Relaxed surfaces of Pr2VAsO8 (I-4m2)

Miller indices refer to the conventional cell with roughly a = 7.4 Å, c = 6.6 Å. A slab's termination, or an adsorbate's site, needn't be the most stable one. Unless it was free, the lattice is the bulk crystal's, which may come from another functional.

A (100) slab (3 As, 24 O, 6 Pr and 3 V atoms), relaxed in r2SCAN+rVV10:
36
Lattice="6.4797 0 0 0 7.3469 0 0 0 25.5378" pbc="T T F"
O 4.333 0 7.832
O 3.724 3.673 7.816
V 3.211 0 9.049
O 2.075 1.307 8.989
O 5.986 2.389 9.005
As 4.862 3.673 9.026
O 5.986 4.958 9.005
O 2.075 6.04 8.989
Pr 1.686 3.673 9.136
Pr 6.404 0 9.159
O 4.282 0 10.421
O 3.874 3.673 10.426
O 0.527 0 11.469
O 1.141 3.673 11.451
As 1.609 0 12.769
Pr 4.833 0 12.769
O 2.674 1.309 12.769
O 5.445 2.354 12.769
V 0.046 3.673 12.769
Pr 3.294 3.673 12.769
O 5.445 4.992 12.769
O 2.674 6.038 12.769
O 0.527 0 14.069
O 1.141 3.673 14.087
O 4.282 0 15.117
O 3.874 3.673 15.112
Pr 6.404 0 16.379
Pr 1.686 3.673 16.402
V 3.211 0 16.489
O 2.075 1.307 16.549
O 5.986 2.389 16.532
As 4.862 3.673 16.512
O 5.986 4.958 16.532
O 2.075 6.04 16.549
O 4.333 0 17.706
O 3.724 3.673 17.722

A (310) slab (5 As, 40 O, 10 Pr and 5 V atoms), relaxed in r2SCAN+rVV10 with the first 24 atoms held:
60
Lattice="6.4797 0 0 -3.2399 11.6165 0 0 0 28.5008" pbc="T T F"
O 2.695 4.723 12.1
O -2.15 11.201 12.427
As 1.62 3.485 12.513
Pr 4.86 3.485 12.513
O 1.09 7.386 12.599
O 2.695 2.247 12.926
O 5.39 1.248 13.259
O 3.785 7.719 13.598
V 0 0 13.675
Pr 3.24 0 13.675
O 0.545 3.898 13.751
O 2.15 10.369 14.09
O -0.545 9.37 14.423
O 4.33 4.231 14.75
As -1.62 8.132 14.836
Pr 1.62 8.132 14.836
O 1.09 0.416 14.922
O -0.545 6.894 15.249
O 2.15 5.895 15.582
O 3.785 0.749 15.921
Pr 0 4.647 15.998
V 3.24 4.647 15.998
O 3.785 8.544 16.074
O 2.15 3.399 16.414
O 4.464 2.07 7.807
O 2.09 3.467 8.546
V 3.269 2.34 8.965
O 0.53 10.032 8.979
Pr 0.025 2.268 9.119
O 2.162 1.017 9.333
O 6.022 0.021 9.712
As 1.649 10.424 10.139
O 1.101 6.543 10.151
Pr -1.516 10.465 10.23
O 4.354 2.792 10.273
O 2.777 9.205 10.522
O -1.134 8.171 10.841
O 0.541 3.049 11.287
V -0.003 6.949 11.317
Pr 3.189 6.987 11.395
O 0.651 10.867 11.458
O -1.139 5.692 11.68
O -0.529 2.407 16.816
Pr 1.642 1.15 17.143
O 0.98 8.885 17.055
As 4.815 1.195 17.216
O 4.341 5.088 17.236
O 2.688 11.59 17.643
O -1.226 10.563 18
O 0.532 5.328 18.239
Pr 3.082 9.275 18.26
O 3.702 1.611 18.379
V -0.105 9.295 18.351
O -1.265 8.075 18.83
O 2.567 7.109 19.149
Pr 4.79 5.846 19.412
O 0.995 9.706 19.51
As 1.546 5.778 19.563
O 2.749 4.681 19.972
O 0.336 6.067 20.692

A (110) slab (2 As, 16 O, 4 Pr and 2 V atoms), relaxed in r2SCAN+rVV10 with the first 8 atoms held:
24
Lattice="6.1225 0 0 -2.6936 5.4982 0 0 0 25.2055" pbc="T T F"
V 0 0 11.3
Pr 1.714 2.749 11.3
O -0.213 1.417 12.23
O 3.642 4.081 12.23
O 2.847 1.401 12.975
O 0.582 4.098 12.975
As 3.061 0 13.898
Pr -1.347 2.749 13.898
O 4.817 1.311 7.764
O -1.388 4.187 7.764
As -1.347 2.749 8.632
Pr 3.061 0 8.775
O 3.38 2.407 9.592
O 0.049 3.092 9.592
O 1.391 0.422 10.391
O 2.037 5.076 10.391
O 4.423 0.411 14.808
O -0.995 5.087 14.808
O 0.276 2.354 15.623
O 3.153 3.144 15.623
Pr 0 0 16.408
V 1.714 2.749 16.557
O 1.763 1.325 17.456
O 1.665 4.173 17.456

A (100) slab (5 As, 40 O, 10 Pr and 5 V atoms), relaxed in r2SCAN+rVV10 with the first 16 atoms held:
60
Lattice="6.4797 0 0 0 7.3469 0 0 0 32.8847" pbc="T T F"
O 0.545 0 14.074
O 1.09 3.673 14.084
O 4.33 0 15.127
O 3.785 3.673 15.137
Pr 0 0 16.442
V 3.24 0 16.442
O 2.15 1.315 16.442
O 5.935 2.368 16.442
Pr 1.62 3.673 16.442
As 4.86 3.673 16.442
O 5.935 4.978 16.442
O 2.15 6.031 16.442
O 3.785 3.673 17.747
O 4.33 0 17.758
O 0.545 0 18.811
O 1.09 3.673 18.8
O 4.327 0 7.833
O 3.718 3.673 7.813
O 2.072 1.307 8.992
O 5.977 2.388 9.007
As 4.853 3.673 9.026
O 5.977 4.958 9.007
O 2.072 6.04 8.992
V 3.208 0 9.052
Pr 1.676 3.673 9.132
Pr 6.402 0 9.159
O 4.283 0 10.421
O 3.862 3.673 10.424
O 1.128 3.673 11.446
O 0.534 0 11.469
As 1.616 0 12.772
Pr 4.847 0 12.764
O 2.685 1.307 12.771
O 5.415 2.356 12.771
V 0.019 3.673 12.759
Pr 3.264 3.673 12.761
O 5.415 4.991 12.771
O 2.685 6.04 12.771
As 1.616 0 20.112
Pr 4.847 0 20.12
O 2.685 1.307 20.114
O 5.415 2.356 20.114
V 0.019 3.673 20.126
Pr 3.264 3.673 20.124
O 5.415 4.991 20.114
O 2.685 6.04 20.114
O 0.534 0 21.416
O 1.128 3.673 21.438
O 4.283 0 22.464
O 3.862 3.673 22.461
Pr 6.402 0 23.726
V 3.208 0 23.833
Pr 1.676 3.673 23.753
O 2.072 1.307 23.892
O 5.977 2.388 23.878
As 4.853 3.673 23.858
O 5.977 4.958 23.878
O 2.072 6.04 23.892
O 4.327 0 25.052
O 3.718 3.673 25.071
